Relaxed structures from a DFT study of these cases:
- a 2-atom Ni cluster on Cu(111)
- a single Ni adatom on Cu(111)
- a 3-atom Ni cluster on Cu(111)
- a 4-atom Ni cluster on Cu(111)
- a 5-atom Ni cluster on Cu(111)
- a 6-atom Ni cluster on Cu(111)

They can include metastable forms and reference structures, such as a clean host or a free molecule. Learned potentials proposed many of the starting structures, and made any amorphous part.

A slab (Cu64Ni6, net moment 5.4 μB), relaxed in r2SCAN+rVV10 with the first 32 atoms held:
70
Lattice="10.0709 0 0 5.0354 8.7217 0 0 0 24.7" pbc="T T F"
Cu 1.259 0.727 2
Cu 3.777 0.727 2
Cu 6.294 0.727 2
Cu 8.812 0.727 2
Cu 2.518 2.907 2
Cu 5.035 2.907 2
Cu 7.553 2.907 2
Cu 10.071 2.907 2
Cu 3.777 5.088 2
Cu 6.294 5.088 2
Cu 8.812 5.088 2
Cu 11.33 5.088 2
Cu 5.035 7.268 2
Cu 7.553 7.268 2
Cu 10.071 7.268 2
Cu 12.589 7.268 2
Cu 2.518 1.454 4.056
Cu 5.035 1.454 4.056
Cu 7.553 1.454 4.056
Cu 10.071 1.454 4.056
Cu 3.777 3.634 4.056
Cu 6.294 3.634 4.056
Cu 8.812 3.634 4.056
Cu 11.33 3.634 4.056
Cu 5.035 5.814 4.056
Cu 7.553 5.814 4.056
Cu 10.071 5.814 4.056
Cu 12.589 5.814 4.056
Cu 6.294 7.995 4.056
Cu 8.812 7.995 4.056
Cu 11.33 7.995 4.056
Cu 13.848 7.995 4.056
Cu 2.53 0.007 6.059
Cu 5.038 0.007 6.098
Cu 7.554 0.008 6.103
Cu 3.784 2.179 6.098
Cu 6.313 2.191 6.087
Cu 8.836 2.184 6.125
Cu 11.338 2.204 6.07
Cu 2.523 4.365 6.101
Cu 5.042 4.358 6.104
Cu 7.568 4.38 6.125
Cu 10.072 4.362 6.134
Cu 6.27 6.532 6.055
Cu 8.836 6.537 6.07
Cu 11.336 6.544 6.101
Cu 13.838 6.536 6.109
Cu 15.086 8.706 6.055
Cu 1.192 0.725 7.984
Cu 7.518 7.211 7.983
Cu 3.734 0.702 8.149
Cu 6.332 0.763 8.135
Cu 2.539 2.945 8.147
Cu 5.086 2.922 8.135
Cu 7.594 2.931 8.138
Cu 10.114 7.267 8.146
Cu 8.823 0.731 8.169
Cu 10.116 2.914 8.227
Cu 3.792 5.085 8.155
Cu 6.304 5.095 8.17
Cu 8.84 5.123 8.227
Cu 11.35 5.099 8.161
Cu 5.015 7.256 8.156
Cu 12.593 7.284 8.155
Ni 6.509 8.118 9.938
Ni 1.631 1.743 10.046
Ni 8.619 7.08 10.046
Ni 5.097 0.107 10.067
Ni 3.902 2.179 10.068
Ni 3.121 0.347 11.27

A slab (Cu64Ni6, net moment 3.5 μB), relaxed in RPBE with the first 32 atoms held:
70
Lattice="10.3891 0 0 5.1946 8.9972 0 0 0 25.4805" pbc="T T F"
Cu 1.299 0.75 2.063
Cu 3.896 0.75 2.063
Cu 6.493 0.75 2.063
Cu 9.091 0.75 2.063
Cu 2.598 2.999 2.063
Cu 5.194 2.999 2.063
Cu 7.792 2.999 2.063
Cu 10.389 2.999 2.063
Cu 3.896 5.249 2.063
Cu 6.493 5.249 2.063
Cu 9.091 5.249 2.063
Cu 11.688 5.249 2.063
Cu 5.194 7.498 2.063
Cu 7.792 7.498 2.063
Cu 10.389 7.498 2.063
Cu 12.987 7.498 2.063
Cu 2.598 1.5 4.184
Cu 5.194 1.5 4.184
Cu 7.792 1.5 4.184
Cu 10.389 1.5 4.184
Cu 3.896 3.749 4.184
Cu 6.493 3.749 4.184
Cu 9.091 3.749 4.184
Cu 11.688 3.749 4.184
Cu 5.194 5.998 4.184
Cu 7.792 5.998 4.184
Cu 10.389 5.998 4.184
Cu 12.987 5.998 4.184
Cu 6.493 8.248 4.184
Cu 9.091 8.248 4.184
Cu 11.688 8.248 4.184
Cu 14.286 8.248 4.184
Cu 0.004 0.006 6.281
Cu 2.592 0.006 6.281
Cu 5.188 0.004 6.293
Cu 7.798 0.004 6.293
Cu 1.298 2.249 6.319
Cu 3.888 2.25 6.281
Cu 6.493 2.255 6.281
Cu 9.098 2.25 6.281
Cu 2.594 4.491 6.281
Cu 5.184 4.492 6.253
Cu 7.802 4.492 6.253
Cu 10.392 4.491 6.281
Cu 3.9 6.745 6.281
Cu 9.085 6.745 6.281
Cu 11.687 6.74 6.293
Cu 6.493 6.76 6.253
Cu 6.493 5.248 8.255
Cu 1.298 0.747 8.444
Cu 6.493 0.735 8.384
Cu 3.886 0.755 8.405
Cu 9.1 0.755 8.405
Cu 5.186 2.945 8.374
Cu 7.799 2.945 8.374
Cu 2.599 3 8.444
Cu 10.386 3 8.444
Cu 11.687 5.237 8.405
Cu 3.845 5.268 8.374
Cu 9.14 5.268 8.374
Cu 5.151 7.531 8.374
Cu 7.834 7.531 8.374
Cu 10.401 7.504 8.383
Cu 12.974 7.505 8.384
Ni 6.492 3.842 10.301
Ni 5.275 5.951 10.301
Ni 7.71 5.951 10.301
Ni 4.103 3.868 10.355
Ni 8.882 3.868 10.355
Ni 6.492 8.008 10.355

A slab (Cu64Ni6, net moment 4.5 μB), relaxed in RPBE with the first 32 atoms held:
70
Lattice="10.3891 0 0 5.1946 8.9972 0 0 0 25.4805" pbc="T T F"
Cu 1.299 0.75 2.063
Cu 3.896 0.75 2.063
Cu 6.493 0.75 2.063
Cu 9.091 0.75 2.063
Cu 2.598 2.999 2.063
Cu 5.194 2.999 2.063
Cu 7.792 2.999 2.063
Cu 10.389 2.999 2.063
Cu 3.896 5.249 2.063
Cu 6.493 5.249 2.063
Cu 9.091 5.249 2.063
Cu 11.688 5.249 2.063
Cu 5.194 7.498 2.063
Cu 7.792 7.498 2.063
Cu 10.389 7.498 2.063
Cu 12.987 7.498 2.063
Cu 2.598 1.5 4.184
Cu 5.194 1.5 4.184
Cu 7.792 1.5 4.184
Cu 10.389 1.5 4.184
Cu 3.896 3.749 4.184
Cu 6.493 3.749 4.184
Cu 9.091 3.749 4.184
Cu 11.688 3.749 4.184
Cu 5.194 5.998 4.184
Cu 7.792 5.998 4.184
Cu 10.389 5.998 4.184
Cu 12.987 5.998 4.184
Cu 6.493 8.248 4.184
Cu 9.091 8.248 4.184
Cu 11.688 8.248 4.184
Cu 14.286 8.248 4.184
Cu 0.018 0.01 6.214
Cu 9.08 2.287 6.247
Cu 6.521 6.72 6.247
Cu 3.894 2.248 6.306
Cu 6.494 2.243 6.298
Cu 11.682 2.251 6.298
Cu 5.19 4.502 6.298
Cu 7.77 4.486 6.323
Cu 10.387 4.505 6.287
Cu 12.983 4.501 6.282
Cu 9.096 6.743 6.286
Cu 14.279 6.748 6.267
Cu 11.699 6.755 6.284
Cu 7.791 8.991 6.297
Cu 10.39 8.994 6.282
Cu 12.983 8.992 6.267
Cu 9.157 0.813 8.22
Cu 5.283 7.523 8.22
Cu 3.903 0.737 8.403
Cu 1.334 0.77 8.427
Cu 6.454 0.75 8.401
Cu 2.59 3.012 8.403
Cu 5.195 3 8.405
Cu 10.382 3.008 8.418
Cu 3.877 5.215 8.401
Cu 9.057 5.229 8.383
Cu 11.646 5.238 8.39
Cu 7.795 7.487 8.417
Cu 10.359 7.467 8.39
Cu 13.056 7.538 8.411
Cu 7.78 2.961 8.483
Cu 6.454 5.257 8.483
Ni 15.346 8.859 10.227
Ni 8.006 0.934 10.323
Ni 4.812 6.466 10.323
Ni 12.882 6.031 10.351
Ni 11.664 8.14 10.351
Ni 13.685 7.901 11.579
